Relaxed structures from a DFT study of an adatom of Mo on free-standing monolayer 2H-WSe2

They can include metastable forms and reference structures, such as a clean host or a free molecule. Learned potentials proposed many of the starting structures, and made any amorphous part.

A slab (MoSe72W36, charge +2, net moment 4 μB), relaxed in r2SCAN+rVV10:
109
Lattice="19.7951 0 0 -9.8975 17.143 0 0 0 19" pbc="T T F"
Se 6.601 1.908 6.949
Se 9.9 1.908 6.939
Se 13.201 1.908 6.95
Se 4.953 4.762 6.949
Se 8.254 4.765 6.938
Se 11.548 4.763 6.939
Se -3.3 7.615 6.945
Se -0.002 7.611 6.949
Se 3.301 7.617 6.942
Se 6.6 7.619 6.939
Se 9.898 7.621 6.939
Se 13.198 7.62 6.942
Se -4.953 10.478 6.945
Se -1.65 10.476 6.942
Se 1.65 10.474 6.94
Se 4.95 10.478 6.942
Se -3.307 13.336 6.949
Se -0.001 13.336 6.94
Se 3.307 13.337 6.946
Se -1.649 16.193 6.942
Se 1.653 16.191 6.941
Se 0 1.895 7.016
Se 3.309 1.908 6.958
Se 16.494 1.905 6.966
Se 1.653 4.75 6.966
Se -1.65 4.75 6.968
Se 14.845 4.761 6.952
Se 8.252 10.477 6.95
Se 11.544 10.476 6.952
Se -6.608 13.338 6.967
Se 6.606 13.335 6.961
Se 9.896 13.331 6.969
Se -8.258 16.194 7.016
Se -4.956 16.198 6.965
Se 4.955 16.197 6.961
Se 8.263 16.199 7.013
W 3.316 0.03 8.646
W 6.608 0.003 8.617
W 9.901 0.002 8.607
W 13.189 0.003 8.617
W 16.479 0.015 8.645
W 1.686 2.854 8.647
W 4.958 2.862 8.625
W 8.253 2.863 8.608
W 11.546 2.86 8.609
W 14.842 2.862 8.628
W 0.002 5.715 8.628
W 3.307 5.719 8.618
W 6.607 5.716 8.608
W 9.901 5.717 8.606
W 13.191 5.717 8.611
W 16.49 5.718 8.621
W -4.948 8.572 8.611
W -1.653 8.571 8.611
W 1.651 8.569 8.61
W 4.951 8.573 8.607
W 8.248 8.568 8.61
W 11.547 8.566 8.611
W -3.301 11.427 8.611
W 0.002 11.43 8.606
W 3.298 11.428 8.608
W 6.596 11.42 8.618
W 9.898 11.422 8.629
W 13.196 11.422 8.621
W -4.948 14.287 8.628
W -1.651 14.288 8.61
W 1.65 14.285 8.608
W 4.951 14.287 8.623
W 8.25 14.264 8.647
W 0.005 0.005 8.686
W 18.116 2.858 8.652
W 11.537 14.26 8.652
Se 3.334 1.922 10.318
Se 6.618 1.909 10.283
Se 9.899 1.907 10.275
Se 13.183 1.908 10.284
Se 16.466 1.914 10.316
Se 0.004 1.99 10.331
Se -1.662 4.788 10.298
Se 1.667 4.784 10.294
Se 4.964 4.775 10.283
Se 8.256 4.766 10.276
Se 11.544 4.764 10.277
Se 14.833 4.774 10.287
Se -3.302 7.626 10.282
Se 0 7.629 10.282
Se 3.304 7.628 10.279
Se 6.599 7.618 10.276
Se 9.897 7.616 10.277
Se 13.198 7.62 10.278
Se -4.944 10.471 10.282
Se -1.646 10.478 10.275
Se 1.648 10.476 10.274
Se 4.941 10.471 10.279
Se 8.243 10.461 10.285
Se 11.55 10.46 10.287
Se -6.58 13.31 10.298
Se -3.291 13.329 10.282
Se 0 13.334 10.274
Se 3.293 13.33 10.279
Se 6.58 13.309 10.296
Se 9.892 13.304 10.315
Se -8.175 16.152 10.329
Se -4.92 16.194 10.294
Se -1.638 16.19 10.278
Se 1.642 16.187 10.279
Se 4.921 16.189 10.294
Se 8.185 16.155 10.325
Mo 0.045 0.035 12.062

A slab (MoSe72W36, charge +2), relaxed in r2SCAN+rVV10:
109
Lattice="19.7951 0 0 -9.8975 17.143 0 0 0 19" pbc="T T F"
Se 0.001 2.027 7.48
Se -1.63 16.172 7.536
Se 1.631 16.172 7.536
Se 3.326 1.865 7.635
Se 6.61 1.936 7.57
Se 9.898 1.936 7.556
Se 13.187 1.936 7.57
Se 16.47 1.865 7.635
Se -1.665 4.732 7.649
Se 1.667 4.732 7.649
Se 4.957 4.775 7.628
Se 8.255 4.81 7.606
Se 11.542 4.81 7.606
Se 14.839 4.775 7.628
Se -3.309 7.604 7.645
Se 0.001 7.579 7.638
Se 3.311 7.603 7.645
Se -1.656 10.439 7.62
Se 1.657 10.439 7.62
Se -3.303 13.303 7.606
Se 0.001 13.294 7.576
Se 3.305 13.303 7.605
Se -8.127 16.131 7.612
Se 8.129 16.131 7.612
Se -4.914 16.178 7.628
Se 4.916 16.178 7.628
Se 6.62 7.655 7.657
Se 9.898 7.677 7.667
Se 13.177 7.655 7.657
Se -4.973 10.475 7.663
Se 4.974 10.475 7.663
Se 8.291 10.54 7.72
Se 11.505 10.54 7.72
Se -6.615 13.341 7.7
Se 6.616 13.341 7.7
Se 9.898 13.444 7.862
W 0.001 0.016 8.979
W 6.675 0.018 9.221
W 9.898 0.005 9.204
W 13.121 0.018 9.221
W 8.26 2.878 9.241
W 11.537 2.879 9.241
W -1.634 14.279 9.236
W 1.635 14.279 9.236
W 1.669 2.781 9.283
W 18.128 2.781 9.283
W 4.975 2.855 9.277
W 14.822 2.855 9.277
W 0.001 5.672 9.305
W 3.309 5.695 9.309
W 6.61 5.726 9.296
W 9.898 5.739 9.293
W 13.186 5.726 9.296
W 16.487 5.696 9.309
W -1.647 8.544 9.301
W 1.649 8.544 9.301
W 4.95 8.563 9.322
W 14.846 8.564 9.322
W -3.285 11.415 9.294
W 0.001 11.405 9.269
W 3.286 11.415 9.294
W -4.906 14.276 9.308
W 4.907 14.276 9.308
W -6.539 17.108 9.343
W 6.541 17.108 9.343
W 8.253 8.602 9.352
W 11.544 8.602 9.352
W -6.599 11.437 9.362
W 6.6 11.437 9.362
W 9.898 11.486 9.429
W -8.122 14.372 9.475
W 8.124 14.372 9.475
Se 0.001 1.695 10.91
Se 6.646 1.908 10.916
Se 9.898 1.902 10.892
Se 13.151 1.908 10.916
Se 8.259 4.756 10.945
Se 11.538 4.756 10.945
Se -3.235 13.326 10.947
Se 0.001 13.328 10.911
Se 3.236 13.326 10.947
Se -4.756 16.207 10.924
Se -1.6 16.192 10.892
Se 1.601 16.192 10.891
Se 4.758 16.207 10.923
Se 3.343 1.907 10.963
Se 16.453 1.907 10.962
Se -1.651 4.699 10.955
Se 1.652 4.698 10.956
Se 4.971 4.75 10.961
Se 14.826 4.75 10.961
Se -3.291 7.597 10.977
Se 0.001 7.583 10.968
Se 3.292 7.597 10.978
Se 6.596 7.611 10.99
Se 9.898 7.615 10.999
Se 13.201 7.611 10.99
Se -4.913 10.463 10.989
Se -1.633 10.459 10.955
Se 1.634 10.459 10.955
Se 4.914 10.463 10.988
Se 8.236 10.49 11.051
Se 11.56 10.49 11.051
Se -6.482 13.297 11.052
Se 6.484 13.297 11.051
Mo 9.899 16.128 11.088
Se 9.899 13.471 11.172
Se -7.567 16.082 11.52
Se 7.568 16.082 11.519

A slab (MoSe72W36, charge +2, net moment 2 μB), relaxed in r2SCAN+rVV10:
109
Lattice="19.7951 0 0 -9.8975 17.143 0 0 0 19" pbc="T T F"
Se -0.001 1.894 7.13
Se 3.31 1.911 7.064
Se 6.602 1.908 7.064
Se 9.9 1.907 7.056
Se 13.2 1.909 7.07
Se 16.494 1.91 7.084
Se -1.653 4.744 7.097
Se 1.652 4.749 7.088
Se 4.954 4.763 7.064
Se 8.252 4.764 7.054
Se 11.549 4.764 7.058
Se 14.846 4.76 7.075
Se -3.3 7.614 7.071
Se -0.002 7.605 7.075
Se 3.299 7.616 7.061
Se 6.602 7.62 7.057
Se 9.9 7.62 7.059
Se 13.197 7.619 7.065
Se -4.953 10.477 7.071
Se -1.654 10.473 7.067
Se 1.649 10.473 7.063
Se 4.951 10.475 7.062
Se 8.254 10.476 7.072
Se 11.545 10.476 7.076
Se -6.615 13.338 7.097
Se -3.312 13.337 7.074
Se -0.002 13.333 7.062
Se 3.307 13.337 7.068
Se 6.61 13.333 7.085
Se 9.901 13.329 7.087
Se -8.257 16.193 7.129
Se -4.957 16.198 7.086
Se -1.651 16.191 7.06
Se 1.65 16.192 7.06
Se 4.955 16.2 7.084
Se 8.252 16.192 7.126
W 6.609 0.007 8.734
W 9.897 0.003 8.725
W 13.186 0.005 8.737
W 4.958 2.862 8.741
W 8.254 2.863 8.724
W 11.544 2.862 8.728
W 3.311 5.718 8.735
W 6.607 5.716 8.725
W 9.899 5.715 8.724
W 13.191 5.715 8.733
W 16.487 5.716 8.747
W -1.651 8.568 8.736
W 1.652 8.568 8.732
W 4.951 8.569 8.726
W 8.251 8.566 8.729
W 11.546 8.566 8.734
W 14.844 8.569 8.735
W -3.302 11.428 8.736
W -0.001 11.428 8.729
W 3.301 11.426 8.729
W 6.598 11.417 8.738
W 13.195 11.419 8.747
W -1.651 14.289 8.731
W 1.649 14.288 8.728
W 4.953 14.288 8.745
W 0 -0.001 8.778
W 3.311 0.05 8.76
W 16.476 0.033 8.766
W 1.698 2.84 8.762
W 18.114 2.844 8.782
W 14.84 2.861 8.752
W 0 5.705 8.754
W 9.898 11.421 8.754
W -4.956 14.289 8.753
W 8.265 14.253 8.769
W 11.523 14.264 8.783
Se 3.34 1.928 10.44
Se 6.619 1.912 10.399
Se 9.897 1.907 10.392
Se 13.176 1.908 10.405
Se 16.46 1.919 10.447
Se -1.665 4.783 10.422
Se 1.673 4.778 10.41
Se 4.967 4.775 10.4
Se 8.254 4.764 10.393
Se 11.541 4.764 10.397
Se 14.831 4.774 10.411
Se -3.303 7.626 10.406
Se 0.003 7.624 10.405
Se 3.305 7.625 10.399
Se 6.601 7.616 10.393
Se 9.897 7.612 10.397
Se 13.194 7.617 10.401
Se -4.943 10.469 10.406
Se -1.647 10.477 10.399
Se 1.649 10.476 10.395
Se 4.942 10.466 10.398
Se 8.241 10.456 10.406
Se 11.55 10.456 10.412
Se -6.585 13.309 10.423
Se -3.292 13.333 10.404
Se 0 13.333 10.394
Se 3.292 13.329 10.398
Se 6.58 13.304 10.414
Se 9.893 13.296 10.448
Se -4.922 16.202 10.409
Se -1.641 16.192 10.397
Se 1.638 16.189 10.397
Se 4.915 16.19 10.412
Se 8.176 16.152 10.434
Se 0.018 1.974 10.463
Se -8.175 16.172 10.459
Mo 0.012 0.005 11.946

A slab (MoSe72W36, net moment 6 μB), relaxed in r2SCAN+rVV10:
109
Lattice="19.7951 0 0 -9.8975 17.143 0 0 0 19" pbc="T T F"
Se 0.001 1.897 6.799
Se 3.301 1.905 6.783
Se 6.6 1.905 6.778
Se 9.899 1.905 6.777
Se 13.198 1.905 6.779
Se 16.496 1.905 6.784
Se -1.651 4.758 6.783
Se 1.651 4.757 6.783
Se 4.95 4.761 6.778
Se 8.249 4.762 6.777
Se 11.547 4.762 6.777
Se 14.846 4.762 6.779
Se -3.3 7.619 6.778
Se -0.001 7.616 6.78
Se 3.299 7.618 6.778
Se 6.598 7.619 6.777
Se 9.897 7.619 6.777
Se 13.196 7.619 6.777
Se -4.95 10.477 6.779
Se -1.65 10.476 6.779
Se 1.649 10.476 6.778
Se 4.948 10.476 6.779
Se 8.247 10.475 6.779
Se 11.546 10.476 6.779
Se -6.602 13.334 6.783
Se -3.301 13.335 6.78
Se 0.001 13.334 6.779
Se 3.302 13.335 6.781
Se 6.603 13.334 6.784
Se 9.897 13.332 6.784
Se -8.253 16.194 6.798
Se -4.95 16.194 6.783
Se -1.648 16.191 6.778
Se 1.652 16.191 6.779
Se 4.953 16.194 6.784
Se 8.255 16.194 6.799
W 6.602 0.001 8.445
W 9.899 0 8.443
W 13.196 0.002 8.446
W 4.955 2.859 8.445
W 8.25 2.858 8.443
W 11.547 2.858 8.443
W 14.843 2.86 8.446
W -3.302 5.716 8.445
W 0 5.712 8.447
W 3.302 5.715 8.445
W 6.6 5.714 8.442
W 9.898 5.714 8.442
W 13.196 5.715 8.443
W -4.95 8.572 8.443
W -1.65 8.571 8.444
W 1.649 8.571 8.443
W 4.949 8.571 8.443
W 8.247 8.57 8.443
W 11.547 8.571 8.443
W -3.3 11.429 8.444
W 0 11.429 8.443
W 3.299 11.428 8.444
W 6.598 11.426 8.445
W 9.897 11.423 8.445
W 13.196 11.426 8.445
W -4.95 14.287 8.447
W -1.649 14.286 8.444
W 1.65 14.286 8.444
W 4.951 14.287 8.448
W 0.001 -0.001 8.471
W 3.305 0.005 8.451
W 16.493 0.005 8.452
W 1.657 2.858 8.451
W 18.14 2.858 8.452
W 8.25 14.28 8.452
W 11.545 14.279 8.452
Se 0.001 1.928 10.139
Se 3.31 1.91 10.119
Se 6.603 1.907 10.11
Se 9.899 1.905 10.108
Se 13.194 1.907 10.11
Se 16.488 1.91 10.12
Se -1.654 4.769 10.114
Se 1.654 4.768 10.114
Se 4.953 4.764 10.109
Se 8.249 4.762 10.107
Se 11.546 4.763 10.108
Se 14.843 4.765 10.11
Se -3.301 7.621 10.109
Se 0 7.619 10.109
Se 3.3 7.62 10.108
Se 6.598 7.618 10.108
Se 9.897 7.618 10.108
Se 13.196 7.619 10.108
Se -4.949 10.475 10.109
Se -1.65 10.476 10.108
Se 1.649 10.476 10.108
Se 4.947 10.474 10.109
Se 8.247 10.471 10.11
Se 11.547 10.472 10.11
Se -6.594 13.327 10.114
Se -3.298 13.333 10.109
Se 0.001 13.333 10.108
Se 3.299 13.333 10.109
Se 6.595 13.327 10.114
Se 9.898 13.322 10.12
Se -8.226 16.178 10.138
Se -4.94 16.191 10.114
Se -1.647 16.191 10.109
Se 1.649 16.191 10.109
Se 4.943 16.191 10.114
Se 8.229 16.178 10.139
Mo -9.89 17.14 12.223

A slab (MoSe72W36, net moment 6 μB), relaxed in r2SCAN+rVV10:
109
Lattice="19.7951 0 0 -9.8975 17.143 0 0 0 19" pbc="T T F"
Se -0.003 1.903 6.715
Se 3.301 1.905 6.701
Se 6.6 1.904 6.701
Se 9.898 1.904 6.703
Se 13.196 1.905 6.704
Se 16.5 1.903 6.717
Se -1.65 4.756 6.713
Se 1.65 4.764 6.702
Se 4.95 4.763 6.701
Se 8.249 4.762 6.701
Se 11.547 4.762 6.703
Se 14.845 4.763 6.704
Se -3.299 7.615 6.707
Se -0.001 7.616 6.707
Se 3.299 7.62 6.702
Se 6.598 7.619 6.701
Se 9.898 7.619 6.701
Se 13.197 7.62 6.703
Se -4.948 10.476 6.704
Se -1.649 10.475 6.704
Se 1.649 10.477 6.704
Se 4.948 10.476 6.702
Se 8.248 10.475 6.701
Se 11.548 10.475 6.701
Se -6.6 13.335 6.705
Se -3.299 13.334 6.704
Se 0.002 13.334 6.704
Se 3.302 13.336 6.706
Se 6.598 13.332 6.702
Se 9.899 13.332 6.702
Se -8.252 16.193 6.71
Se -4.951 16.192 6.705
Se -1.648 16.191 6.703
Se 1.654 16.192 6.707
Se 4.955 16.194 6.713
Se 8.249 16.195 6.715
W 0.001 0 8.383
W 3.298 0.003 8.372
W 6.599 0.001 8.368
W 9.898 0.001 8.369
W 13.199 0.003 8.374
W 16.498 0 8.385
W -1.649 2.857 8.385
W 1.658 2.861 8.363
W 4.952 2.857 8.366
W 8.248 2.858 8.367
W 11.545 2.857 8.369
W 14.84 2.861 8.366
W 0.002 5.712 8.373
W 3.301 5.717 8.367
W 6.6 5.715 8.366
W 9.897 5.715 8.367
W 13.195 5.717 8.369
W 16.494 5.711 8.374
W -4.95 8.571 8.369
W -1.65 8.571 8.371
W 1.65 8.571 8.368
W 4.949 8.571 8.366
W 8.248 8.571 8.366
W 11.547 8.571 8.367
W -6.599 11.428 8.368
W -3.299 11.429 8.368
W 0 11.429 8.369
W 3.3 11.429 8.369
W 6.598 11.426 8.367
W 9.899 11.426 8.366
W -4.949 14.286 8.369
W -1.649 14.286 8.368
W 1.651 14.287 8.371
W 4.953 14.286 8.373
W 8.249 14.278 8.363
W 11.545 14.286 8.372
Se 3.305 1.909 10.035
Se 6.6 1.906 10.033
Se 9.896 1.906 10.034
Se 13.193 1.909 10.038
Se -1.649 4.767 10.046
Se 1.656 4.764 10.035
Se 4.951 4.763 10.03
Se 8.248 4.763 10.032
Se 11.545 4.763 10.033
Se 14.841 4.764 10.037
Se -3.3 7.62 10.035
Se 0.001 7.62 10.035
Se 3.301 7.62 10.033
Se 6.599 7.619 10.031
Se 9.897 7.619 10.032
Se 13.195 7.62 10.034
Se -4.949 10.477 10.033
Se -1.649 10.477 10.034
Se 1.65 10.476 10.033
Se 4.949 10.475 10.033
Se 8.248 10.474 10.031
Se 11.547 10.475 10.033
Se -6.598 13.332 10.033
Se -3.299 13.333 10.034
Se 0 13.334 10.034
Se 3.3 13.332 10.035
Se 6.601 13.328 10.035
Se 9.897 13.327 10.034
Se -8.242 16.188 10.044
Se -4.947 16.191 10.033
Se -1.649 16.191 10.033
Se 1.649 16.192 10.035
Se 4.946 16.188 10.045
Se 0.003 1.905 10.055
Se 16.497 1.905 10.058
Se 8.249 16.188 10.055
Mo 18.166 0.938 12.299

A slab (MoSe72W36, charge +1, net moment 5 μB), relaxed in r2SCAN+rVV10:
109
Lattice="19.7951 0 0 -9.8975 17.143 0 0 0 19" pbc="T T F"
Se 9.9 1.907 6.943
Se 8.25 4.762 6.943
Se 11.548 4.762 6.943
Se -3.301 7.618 6.944
Se -0.001 7.613 6.948
Se 3.3 7.616 6.944
Se 6.6 7.617 6.943
Se 9.897 7.618 6.943
Se 13.194 7.618 6.943
Se -4.952 10.476 6.945
Se -1.651 10.476 6.942
Se 1.65 10.476 6.942
Se 4.95 10.475 6.945
Se -3.304 13.337 6.949
Se 0 13.335 6.942
Se 3.304 13.337 6.949
Se -1.649 16.193 6.944
Se 1.652 16.193 6.945
Se 0.001 1.891 7.016
Se 3.302 1.905 6.966
Se 6.599 1.907 6.951
Se 13.2 1.907 6.952
Se 16.496 1.905 6.967
Se -1.652 4.756 6.961
Se 1.652 4.755 6.96
Se 4.951 4.759 6.951
Se 14.845 4.76 6.951
Se 8.249 10.475 6.952
Se 11.543 10.475 6.952
Se -6.605 13.334 6.961
Se 6.604 13.334 6.961
Se 9.897 13.33 6.967
Se -8.258 16.196 7.016
Se -4.952 16.196 6.96
Se 4.955 16.195 6.962
Se 8.261 16.196 7.017
W 3.322 0.014 8.644
W 6.607 0.002 8.617
W 9.899 0.002 8.609
W 13.192 0.002 8.618
W 16.476 0.013 8.645
W 1.673 2.868 8.644
W 4.956 2.86 8.626
W 8.253 2.86 8.611
W 11.546 2.86 8.612
W 14.842 2.861 8.627
W 18.124 2.869 8.644
W 0 5.713 8.623
W 3.305 5.718 8.617
W 6.603 5.714 8.611
W 9.898 5.714 8.609
W 13.193 5.716 8.611
W 16.491 5.72 8.617
W -1.652 8.572 8.609
W 1.65 8.571 8.609
W 4.95 8.569 8.609
W 8.248 8.566 8.611
W 11.545 8.567 8.612
W 14.844 8.571 8.609
W -3.3 11.428 8.609
W 0 11.429 8.606
W 3.299 11.427 8.61
W 6.596 11.42 8.618
W 9.896 11.42 8.627
W 13.197 11.421 8.618
W -4.95 14.286 8.623
W -1.648 14.288 8.609
W 1.649 14.288 8.61
W 4.95 14.286 8.624
W 8.249 14.26 8.645
W 11.546 14.259 8.644
W 0.001 -0.001 8.695
Se 3.323 1.917 10.308
Se 6.613 1.908 10.284
Se 9.899 1.906 10.277
Se 13.186 1.908 10.284
Se 16.476 1.917 10.309
Se 0.001 1.99 10.326
Se -1.661 4.789 10.294
Se 1.662 4.788 10.294
Se 4.959 4.771 10.283
Se 8.252 4.763 10.277
Se 11.545 4.764 10.277
Se 14.838 4.772 10.284
Se -3.303 7.627 10.278
Se -0.001 7.627 10.278
Se 3.301 7.625 10.277
Se 6.598 7.617 10.277
Se 9.897 7.614 10.277
Se 13.195 7.619 10.277
Se -4.944 10.47 10.278
Se -1.649 10.477 10.274
Se 1.647 10.477 10.274
Se 4.942 10.469 10.278
Se 8.242 10.462 10.284
Se 11.55 10.463 10.284
Se -6.581 13.31 10.294
Se -3.292 13.33 10.278
Se 0 13.332 10.274
Se 3.292 13.329 10.279
Se 6.581 13.309 10.295
Se 9.897 13.307 10.309
Se -8.172 16.146 10.325
Se 8.175 16.146 10.326
Se -4.919 16.188 10.294
Se -1.641 16.19 10.278
Se 1.643 16.19 10.278
Se 4.922 16.187 10.295
Mo 0.004 -0.001 12.058

A slab (MoSe72W36, charge +1, net moment 5 μB), relaxed in r2SCAN+rVV10:
109
Lattice="19.7951 0 0 -9.8975 17.143 0 0 0 19" pbc="T T F"
Se 3.304 1.907 6.848
Se 6.601 1.906 6.842
Se 9.898 1.906 6.843
Se 13.195 1.908 6.849
Se 1.654 4.763 6.848
Se 4.951 4.763 6.843
Se 8.248 4.763 6.841
Se 11.546 4.763 6.844
Se 14.842 4.763 6.849
Se -3.3 7.617 6.847
Se 0.001 7.617 6.847
Se 3.3 7.62 6.843
Se 6.599 7.618 6.841
Se 9.896 7.618 6.841
Se 13.195 7.619 6.843
Se -4.949 10.476 6.844
Se -1.649 10.475 6.843
Se 1.651 10.476 6.844
Se 4.949 10.475 6.843
Se 8.248 10.474 6.844
Se 11.547 10.474 6.843
Se -6.599 13.333 6.847
Se -3.299 13.334 6.843
Se 0.002 13.334 6.844
Se 3.303 13.335 6.848
Se 6.6 13.329 6.849
Se 9.898 13.327 6.849
Se -4.949 16.192 6.847
Se -1.648 16.192 6.843
Se 1.653 16.193 6.848
Se 0.007 1.908 6.867
Se 16.491 1.908 6.867
Se -1.65 4.762 6.852
Se -8.247 16.19 6.852
Se 4.951 16.191 6.854
Se 8.25 16.183 6.867
W 3.301 0.002 8.517
W 6.601 0.002 8.51
W 9.898 0.002 8.51
W 13.199 0.003 8.518
W -1.649 2.868 8.523
W 1.672 2.869 8.52
W 4.956 2.859 8.512
W 8.249 2.859 8.508
W 11.542 2.859 8.512
W 14.827 2.869 8.521
W 0.002 5.713 8.517
W 3.304 5.718 8.512
W 6.6 5.715 8.508
W 9.896 5.715 8.508
W 13.192 5.718 8.512
W 16.494 5.714 8.517
W -1.65 8.571 8.511
W 1.652 8.572 8.51
W 4.95 8.57 8.508
W 8.247 8.569 8.508
W 11.545 8.57 8.508
W 14.844 8.571 8.51
W -3.299 11.428 8.509
W 0.001 11.429 8.509
W 3.3 11.427 8.51
W 6.597 11.422 8.512
W 9.899 11.421 8.512
W 13.196 11.426 8.51
W -8.248 14.283 8.517
W -4.948 14.285 8.511
W -1.648 14.286 8.509
W 1.651 14.287 8.511
W 4.952 14.285 8.518
W 8.25 14.262 8.52
W -9.887 17.136 8.523
W 6.592 17.138 8.524
Se 0.015 1.913 10.183
Se 3.318 1.907 10.182
Se 6.605 1.906 10.176
Se 9.893 1.906 10.176
Se 13.181 1.907 10.183
Se 16.485 1.912 10.186
Se -1.65 4.774 10.186
Se 1.66 4.776 10.182
Se 4.955 4.765 10.176
Se 8.248 4.763 10.174
Se 11.541 4.766 10.177
Se 14.836 4.776 10.183
Se -3.301 7.624 10.177
Se 0.002 7.624 10.177
Se 3.302 7.623 10.176
Se 6.599 7.618 10.174
Se 9.896 7.618 10.174
Se 13.193 7.623 10.177
Se -4.948 10.476 10.175
Se -1.649 10.477 10.175
Se 1.649 10.476 10.175
Se 4.947 10.471 10.176
Se 8.248 10.468 10.177
Se 11.549 10.47 10.176
Se -6.594 13.329 10.178
Se -3.297 13.333 10.175
Se 0 13.333 10.175
Se 3.297 13.33 10.178
Se 6.593 13.317 10.183
Se 9.906 13.317 10.183
Se -8.236 16.183 10.186
Se -4.942 16.19 10.177
Se -1.648 16.19 10.175
Se 1.646 16.19 10.178
Se 4.941 16.185 10.187
Se 8.25 16.174 10.185
Mo 18.167 0.95 12.159

A slab (MoSe72W36, charge +1, net moment 5 μB), relaxed in HSE06:
109
Lattice="19.7233 0 0 -9.8616 17.0809 0 0 0 19" pbc="T T F"
Se 0.002 1.891 6.944
Se 3.291 1.899 6.909
Se 6.576 1.899 6.898
Se 9.863 1.899 6.892
Se 13.151 1.9 6.898
Se 16.435 1.899 6.909
Se -1.645 4.741 6.905
Se 1.647 4.74 6.905
Se 4.934 4.743 6.898
Se 8.22 4.744 6.891
Se 11.506 4.745 6.891
Se 14.792 4.744 6.898
Se -3.288 7.591 6.892
Se 0 7.587 6.896
Se 3.289 7.59 6.893
Se 6.576 7.59 6.891
Se 9.862 7.59 6.891
Se 13.148 7.591 6.891
Se -4.932 10.438 6.893
Se -1.644 10.438 6.891
Se 1.645 10.438 6.891
Se 4.932 10.437 6.893
Se 8.22 10.437 6.898
Se 11.503 10.437 6.898
Se -6.578 13.284 6.905
Se -3.29 13.288 6.896
Se 0.001 13.286 6.891
Se 3.292 13.288 6.897
Se 6.579 13.284 6.905
Se 9.862 13.281 6.909
Se -8.222 16.134 6.945
Se -4.932 16.136 6.906
Se -1.643 16.133 6.893
Se 1.645 16.133 6.893
Se 4.934 16.136 6.906
Se 8.224 16.134 6.944
W 0.001 -0.001 8.609
W 3.305 0.012 8.581
W 6.581 0.001 8.561
W 9.863 0.001 8.554
W 13.145 0.001 8.561
W 16.42 0.011 8.581
W 4.937 2.849 8.568
W 8.222 2.849 8.556
W 11.505 2.849 8.556
W 1.664 2.856 8.58
W 14.789 2.85 8.568
W 18.062 2.856 8.58
W -3.291 5.698 8.56
W 0.001 5.692 8.565
W 3.293 5.697 8.561
W 6.579 5.694 8.556
W 9.863 5.693 8.554
W 13.147 5.695 8.556
W -4.932 8.54 8.554
W -1.644 8.541 8.554
W 1.645 8.54 8.555
W 4.933 8.539 8.554
W 8.219 8.536 8.556
W 11.505 8.537 8.556
W -3.287 11.386 8.555
W 0.001 11.387 8.552
W 3.288 11.386 8.555
W 6.573 11.38 8.561
W 9.862 11.38 8.567
W 13.15 11.38 8.561
W -4.931 14.234 8.566
W -1.642 14.235 8.555
W 1.644 14.235 8.555
W 4.933 14.234 8.566
W 8.22 14.212 8.58
W 11.505 14.212 8.58
Se 3.308 1.909 10.242
Se 6.588 1.9 10.223
Se 9.863 1.898 10.218
Se 13.139 1.9 10.223
Se 16.419 1.909 10.242
Se 0.001 1.958 10.246
Se 8.222 4.746 10.218
Se 11.504 4.746 10.218
Se -1.653 4.766 10.23
Se 1.655 4.766 10.23
Se 4.94 4.753 10.223
Se 14.785 4.754 10.223
Se -3.289 7.598 10.219
Se 0 7.598 10.219
Se 3.29 7.597 10.219
Se 6.576 7.59 10.218
Se 9.862 7.587 10.218
Se 13.149 7.591 10.218
Se -4.926 10.433 10.219
Se -1.642 10.439 10.215
Se 1.643 10.439 10.216
Se 4.926 10.432 10.219
Se 8.214 10.426 10.223
Se 11.509 10.426 10.223
Se -6.56 13.264 10.231
Se -3.281 13.282 10.219
Se 0.001 13.284 10.216
Se 3.282 13.282 10.219
Se 6.562 13.265 10.231
Se 9.862 13.262 10.241
Se -8.165 16.101 10.247
Se -4.906 16.129 10.231
Se -1.636 16.131 10.219
Se 1.638 16.131 10.219
Se 4.908 16.13 10.231
Se 8.167 16.101 10.247
Mo 0.003 0.002 12.109
